Relaxed structures: Fm-3m KI(100) on F-43m CdTe(110)

6 cells of KI(100) on 5 of CdTe(110), with [01-3] along [1-11]; the film is strained by +4.1% and −1.9% in the plane and +0.1% along its normal. The learned potential PET-MAD placed the film on the substrate, for up to three pairs of terminations. DFT then relaxed up to 6 Å on each side of the interface, with the rest of the substrate held and the rest of the film rigid, and the same atoms of each slab alone.

The interface (50 Cd, 36 I, 36 K and 50 Te atoms), relaxed in r2SCAN+rVV10:
172
Lattice="-9.2304 6.5269 0 -4.6152 -13.0538 0 0 0 56" pbc="T T F"
Te -9.233 -8.013 7.008
Te -4.618 -8.013 7.008
Te -9.233 -1.486 7.008
Te -4.618 -1.486 7.008
Te -9.233 5.041 7.008
Cd -6.927 -9.321 7.815
Cd -11.542 -2.794 7.815
Cd -6.927 -2.794 7.815
Cd -2.311 -2.794 7.815
Cd -6.927 3.733 7.815
Cd -9.232 -6.595 9.429
Cd -4.616 -6.595 9.429
Cd -9.232 -0.068 9.429
Cd -4.616 -0.068 9.429
Cd -9.232 6.459 9.429
Te -11.541 -4.948 9.557
Te -6.926 -4.948 9.557
Te -2.31 -4.948 9.557
Te -6.926 1.578 9.557
Te -2.31 1.578 9.557
Cd -6.923 -9.79 11.819
Te -9.23 -8.159 11.819
Te -4.615 -8.159 11.819
Cd -11.538 -3.264 11.819
Cd -6.923 -3.264 11.819
Cd -2.308 -3.264 11.819
Te -9.23 -1.632 11.819
Te -4.615 -1.632 11.819
Cd -6.923 3.263 11.819
Te -9.23 4.895 11.819
Cd -9.23 -6.527 14.127
Cd -4.615 -6.527 14.127
Te -11.538 -4.895 14.127
Te -6.923 -4.895 14.127
Te -2.308 -4.895 14.127
Cd -9.23 0 14.127
Cd -4.615 0 14.127
Cd 0 0 14.127
Te -6.923 1.632 14.127
Te -2.308 1.632 14.127
Cd -6.923 -9.79 16.434
Te -9.23 -8.159 16.434
Te -4.615 -8.159 16.434
Cd -11.538 -3.264 16.434
Cd -6.923 -3.264 16.434
Cd -2.308 -3.264 16.434
Te -9.23 -1.632 16.434
Te -4.615 -1.632 16.434
Cd -6.923 3.263 16.434
Te -9.23 4.895 16.434
Cd -9.23 -6.527 18.742
Cd -4.615 -6.527 18.742
Te -11.538 -4.895 18.742
Te -6.923 -4.895 18.742
Te -2.308 -4.895 18.742
Cd -9.23 0 18.742
Cd -4.615 0 18.742
Cd 0 0 18.742
Te -6.923 1.632 18.742
Te -2.308 1.632 18.742
Cd -6.923 -9.79 21.05
Te -9.23 -8.159 21.05
Te -4.615 -8.159 21.05
Cd -11.538 -3.264 21.05
Cd -6.923 -3.264 21.05
Cd -2.308 -3.264 21.05
Te -9.23 -1.632 21.05
Te -4.615 -1.632 21.05
Cd -6.923 3.263 21.05
Te -9.23 4.895 21.05
Cd -9.23 -6.527 23.357
Cd -4.615 -6.527 23.357
Te -11.538 -4.895 23.357
Te -6.923 -4.895 23.357
Te -2.308 -4.895 23.357
Cd -9.23 0 23.357
Cd -4.615 0 23.357
Cd 0 0 23.357
Te -6.923 1.632 23.357
Te -2.308 1.632 23.357
Te -9.241 -8.243 25.604
Te -4.614 -8.243 25.585
Te -9.275 4.843 25.625
Cd -6.918 -9.871 25.733
Cd -11.46 -3.266 25.699
Cd -6.931 -3.248 25.672
Te -9.211 -1.586 25.678
Te -4.59 -1.627 25.68
Cd -6.977 3.195 25.723
Cd -2.342 -3.381 25.766
Cd -4.566 -12.566 27.324
Cd -9.236 -6.064 27.297
Cd -4.681 -6.095 27.317
Cd -4.59 0.483 27.525
Cd -9.221 0.15 27.905
Te -2.362 -4.857 28.136
Te -11.504 -4.718 28.096
Te -6.948 -4.701 28.052
Te -6.942 1.797 28.115
Te -6.857 -11.251 28.18
I -8.967 -1.112 30.621
I -11.153 -7.653 31.348
K -5.395 -2.462 31.347
K -7.745 -8.942 31.396
K -10.029 -4.413 31.41
I -4.242 -9.708 31.493
K -3.123 -6.432 31.475
K -0.809 0.09 31.508
I -4.406 0.83 31.516
K -7.752 2.195 31.523
I -6.585 -5.68 31.736
I -1.883 -3.162 31.693
K -11.181 -7.658 34.903
I -10.035 -4.367 34.918
I -5.504 -2.265 34.913
K -4.277 -9.795 34.963
I -7.769 -8.818 34.95
I -3.041 -6.557 34.966
K -8.882 -1.135 34.977
I -0.782 -0.007 34.988
K -4.281 0.976 34.985
I -7.739 2.107 34.976
K -6.581 -5.558 35.076
K -1.977 -3.259 35.057
I -4.276 -9.847 38.474
K -7.737 -8.759 38.474
I -11.198 -7.671 38.474
K -3.122 -6.583 38.474
I -6.583 -5.495 38.474
K -10.045 -4.407 38.474
I -1.968 -3.32 38.474
K -5.429 -2.232 38.474
I -8.891 -1.144 38.474
K -0.814 -0.056 38.474
I -4.276 1.032 38.474
K -7.737 2.119 38.474
K -4.276 -9.847 41.982
I -7.737 -8.759 41.982
K -11.198 -7.671 41.982
I -3.122 -6.583 41.982
K -6.583 -5.495 41.982
I -10.045 -4.407 41.982
K -1.968 -3.32 41.982
I -5.429 -2.232 41.982
K -8.891 -1.144 41.982
I -0.814 -0.056 41.982
K -4.276 1.032 41.982
I -7.737 2.119 41.982
I -4.281 -9.847 45.479
K -7.725 -8.752 45.494
I -11.204 -7.671 45.479
K -3.109 -6.576 45.494
I -6.588 -5.495 45.479
K -10.032 -4.401 45.494
I -1.973 -3.32 45.479
K -5.417 -2.225 45.494
I -8.896 -1.144 45.479
K -0.802 -0.049 45.494
I -4.281 1.032 45.479
K -7.725 2.126 45.494
K -4.273 -9.847 48.962
I -7.735 -8.761 49
K -11.196 -7.672 48.962
I -3.12 -6.585 49
K -6.58 -5.496 48.962
I -10.043 -4.41 49
K -1.965 -3.32 48.962
I -5.428 -2.234 49
K -8.888 -1.145 48.962
I -0.812 -0.059 49
K -4.273 1.031 48.962
I -7.735 2.117 49

The strained slab of Fm-3m KI(100) alone (36 I and 36 K atoms), relaxed in r2SCAN+rVV10:
72
Lattice="-9.2304 6.5269 0 -4.6152 -13.0538 0 0 0 30.72" pbc="T T F"
I -4.275 -9.847 6.589
I -11.197 -7.671 6.589
I -6.582 -5.496 6.589
I -1.967 -3.32 6.589
I -8.89 -1.144 6.589
I -4.275 1.031 6.589
K -7.734 -8.76 6.655
K -3.119 -6.585 6.655
K -10.042 -4.409 6.655
K -5.426 -2.234 6.655
K -0.811 -0.058 6.655
K -7.734 2.118 6.655
K -4.274 -9.85 10.096
I -7.738 -8.761 10.119
K -11.197 -7.674 10.096
I -3.122 -6.586 10.119
K -6.582 -5.498 10.096
I -10.045 -4.41 10.119
K -1.966 -3.323 10.096
I -5.43 -2.235 10.119
K -8.889 -1.147 10.096
I -0.815 -0.059 10.119
K -4.274 1.028 10.096
I -7.738 2.117 10.119
I -4.278 -9.849 13.604
K -7.739 -8.761 13.604
I -11.2 -7.673 13.604
K -3.124 -6.585 13.604
I -6.585 -5.498 13.604
K -10.047 -4.41 13.604
I -1.97 -3.322 13.604
K -5.431 -2.234 13.604
I -8.893 -1.146 13.604
K -0.816 -0.059 13.604
I -4.278 1.029 13.604
K -7.739 2.117 13.604
K -4.278 -9.849 17.113
I -7.739 -8.761 17.113
K -11.2 -7.673 17.113
I -3.124 -6.585 17.113
K -6.585 -5.498 17.113
I -10.047 -4.41 17.113
K -1.97 -3.322 17.113
I -5.431 -2.234 17.113
K -8.893 -1.146 17.113
I -0.816 -0.059 17.113
K -4.278 1.029 17.113
I -7.739 2.117 17.113
I -4.283 -9.849 20.61
K -7.727 -8.754 20.625
I -11.206 -7.673 20.61
K -3.111 -6.579 20.625
I -6.59 -5.498 20.61
K -10.034 -4.403 20.625
I -1.975 -3.322 20.61
K -5.419 -2.227 20.625
I -8.898 -1.146 20.61
K -0.804 -0.052 20.625
I -4.283 1.029 20.61
K -7.727 2.124 20.625
K -4.275 -9.85 24.093
I -7.737 -8.763 24.131
K -11.198 -7.674 24.093
I -3.122 -6.588 24.131
K -6.582 -5.498 24.093
I -10.045 -4.412 24.131
K -1.967 -3.323 24.093
I -5.43 -2.236 24.131
K -8.89 -1.147 24.093
I -0.814 -0.061 24.131
K -4.275 1.029 24.093
I -7.737 2.115 24.131
